Relaxed surfaces of Pt2AgAu3 (Amm2)

Miller indices refer to the conventional cell with roughly a = 9.4 Å, b = 8.6 Å, c = 4.9 Å. A slab's termination, or an adsorbate's site, needn't be the most stable one. Unless it was free, the lattice is the bulk crystal's, which may come from another functional.

A (100) slab (2 Ag, 6 Au and 4 Pt atoms), relaxed in RPBE with the first 6 atoms held:
12
Lattice="5.0181 0 0 -2.4836 4.3604 0 0 0 21.6154" pbc="T T F"
Au 3.325 2.865 5.899
Au 0.844 4.307 5.899
Pt 0.789 1.358 6.026
Pt 0.048 0.082 8.345
Ag 2.517 1.496 8.345
Ag 0.055 2.928 8.345
Pt 0.794 1.366 10.744
Au 3.317 2.869 10.726
Au 0.851 4.302 10.726
Pt 0.029 0.049 13.083
Au 2.514 1.471 13.229
Au 0.034 2.912 13.229

A (100) slab with OH added as an adsorbate (6 Ag, 18 Au, 1 H, 1 O and 12 Pt atoms), relaxed in RPBE with the first 18 atoms held:
38
Lattice="-7.5017 4.3604 0 -0.0508 -8.7207 0 0 0 21.6154" pbc="T T F"
Au -1.744 -5.856 5.899
Au -4.225 -4.414 5.899
Au -4.228 -1.496 5.899
Au -6.709 -0.054 5.899
Au -1.691 -0.054 5.899
Au -6.712 2.865 5.899
Pt -6.763 -3.003 6.026
Pt -1.745 -3.003 6.026
Pt -4.229 1.358 6.026
Ag -2.552 -7.224 8.345
Ag -5.014 -5.793 8.345
Pt -7.505 -4.278 8.345
Pt -2.487 -4.278 8.345
Ag -5.036 -2.864 8.345
Ag -0.018 -2.864 8.345
Ag -7.498 -1.433 8.345
Ag -2.48 -1.433 8.345
Pt -4.97 0.082 8.345
Au -1.753 -5.855 10.746
Pt -6.759 -3.006 10.724
Au -4.225 -1.497 10.717
Au -6.701 -0.057 10.718
Au -1.675 -0.068 10.71
Pt -4.226 1.35 10.73
Au -6.719 2.867 10.712
Au -4.207 -4.429 10.754
Pt -1.76 -3.048 10.779
Pt -7.542 -4.33 13.092
Pt -5.01 0.023 13.097
Pt -2.509 -4.277 13.223
Au -5.064 -2.887 13.22
Au -7.512 -1.467 13.218
Au -2.511 -1.419 13.237
Au -2.517 1.437 13.217
Au -7.507 1.479 13.229
Au -5.015 2.886 13.231
O -2.571 -4.549 15.208
H -3.032 -3.774 15.58

A (100) slab with OH added as an adsorbate (6 Ag, 18 Au, 1 H, 1 O and 12 Pt atoms), relaxed in RPBE with the first 18 atoms held:
38
Lattice="-7.5017 4.3604 0 -0.0508 -8.7207 0 0 0 21.6154" pbc="T T F"
Au -2.546 -7.233 5.883
Au -5.025 -5.792 5.883
Au -5.03 -2.873 5.883
Au -7.509 -1.432 5.883
Au -2.491 -1.432 5.883
Au -7.513 1.488 5.883
Pt -7.514 -4.294 6.025
Pt -2.496 -4.294 6.025
Pt -4.979 0.066 6.025
Au -1.741 -5.824 8.381
Au -4.199 -4.396 8.381
Pt -6.751 -2.982 8.375
Pt -1.733 -2.982 8.375
Au -4.225 -1.464 8.381
Au -6.683 -0.035 8.381
Au -1.665 -0.035 8.381
Pt -4.217 1.379 8.375
Au -6.708 2.896 8.381
Pt -2.476 -4.266 10.746
Ag -2.519 -7.205 10.757
Ag -5.008 -5.759 10.758
Pt -7.46 -4.214 10.81
Ag -5.012 -2.832 10.788
Ag -7.474 -1.401 10.791
Ag -2.457 -1.401 10.753
Pt -4.953 0.103 10.756
Ag -7.495 1.525 10.755
Pt -1.728 -2.969 13.078
Pt -4.204 1.402 13.083
Au -1.744 -5.819 13.204
Au -4.193 -4.395 13.201
Pt -6.791 -3.019 13.217
Au -4.192 -1.45 13.204
Au -6.685 -0.001 13.215
Au -1.703 -0.043 13.216
Au -6.699 2.866 13.208
O -6.502 -2.693 15.197
H -7.377 -2.514 15.586

A (100) slab with O2H added as an adsorbate (6 Ag, 18 Au, 1 H, 2 O and 12 Pt atoms), relaxed in RPBE with the first 18 atoms held:
39
Lattice="-7.5017 4.3604 0 -0.0508 -8.7207 0 0 0 21.6154" pbc="T T F"
Au -1.744 -5.856 5.899
Au -4.225 -4.414 5.899
Au -4.228 -1.496 5.899
Au -6.709 -0.054 5.899
Au -1.691 -0.054 5.899
Au -6.712 2.865 5.899
Pt -6.763 -3.003 6.026
Pt -1.745 -3.003 6.026
Pt -4.229 1.358 6.026
Ag -2.552 -7.224 8.345
Ag -5.014 -5.793 8.345
Pt -7.505 -4.278 8.345
Pt -2.487 -4.278 8.345
Ag -5.036 -2.864 8.345
Ag -0.018 -2.864 8.345
Ag -7.498 -1.433 8.345
Ag -2.48 -1.433 8.345
Pt -4.97 0.082 8.345
Au -1.747 -5.851 10.718
Au -4.221 -4.412 10.717
Pt -1.745 -3.007 10.725
Au -4.239 -1.489 10.708
Au -6.696 -0.059 10.71
Pt -4.227 1.354 10.722
Au -6.724 2.872 10.747
Pt -6.788 -3.04 10.788
Au -1.674 -0.063 10.753
Pt -2.523 -4.332 13.098
Pt -5.004 0.029 13.094
Au -2.582 -7.244 13.219
Au -5.029 -5.824 13.215
Pt -7.521 -4.294 13.248
Au -5.02 -2.88 13.233
Au -0.031 -2.918 13.228
Au -2.531 -1.469 13.219
Au -7.525 -1.421 13.226
O -7.367 4.224 15.253
O -0.927 0.519 15.977
H -1.56 -0.218 16.107

A (100) slab with O2H added as an adsorbate (6 Ag, 18 Au, 1 H, 2 O and 12 Pt atoms), relaxed in RPBE with the first 18 atoms held:
39
Lattice="-7.5017 4.3604 0 -0.0508 -8.7207 0 0 0 21.6154" pbc="T T F"
Au -2.546 -7.233 5.883
Au -5.025 -5.792 5.883
Au -5.03 -2.873 5.883
Au -7.509 -1.432 5.883
Au -2.491 -1.432 5.883
Au -7.513 1.488 5.883
Pt -7.514 -4.294 6.025
Pt -2.496 -4.294 6.025
Pt -4.979 0.066 6.025
Au -1.741 -5.824 8.381
Au -4.199 -4.396 8.381
Pt -6.751 -2.982 8.375
Pt -1.733 -2.982 8.375
Au -4.225 -1.464 8.381
Au -6.683 -0.035 8.381
Au -1.665 -0.035 8.381
Pt -4.217 1.379 8.375
Au -6.708 2.896 8.381
Pt -2.48 -4.255 10.745
Ag -2.526 -7.2 10.752
Ag -5.014 -5.751 10.757
Pt -7.469 -4.2 10.817
Ag -5.017 -2.825 10.793
Ag -7.48 -1.393 10.787
Ag -2.463 -1.393 10.753
Pt -4.964 0.109 10.754
Ag -7.5 1.533 10.753
Pt -1.72 -2.966 13.077
Pt -4.197 1.405 13.08
Au -1.74 -5.817 13.193
Au -4.186 -4.393 13.2
Pt -6.763 -3.009 13.234
Au -4.183 -1.445 13.204
Au -6.678 -0.002 13.204
Au -1.688 -0.036 13.213
Au -6.692 2.867 13.212
O -6.512 -2.941 15.252
O -6.796 -1.667 15.885
H -0.201 -6.18 16.224
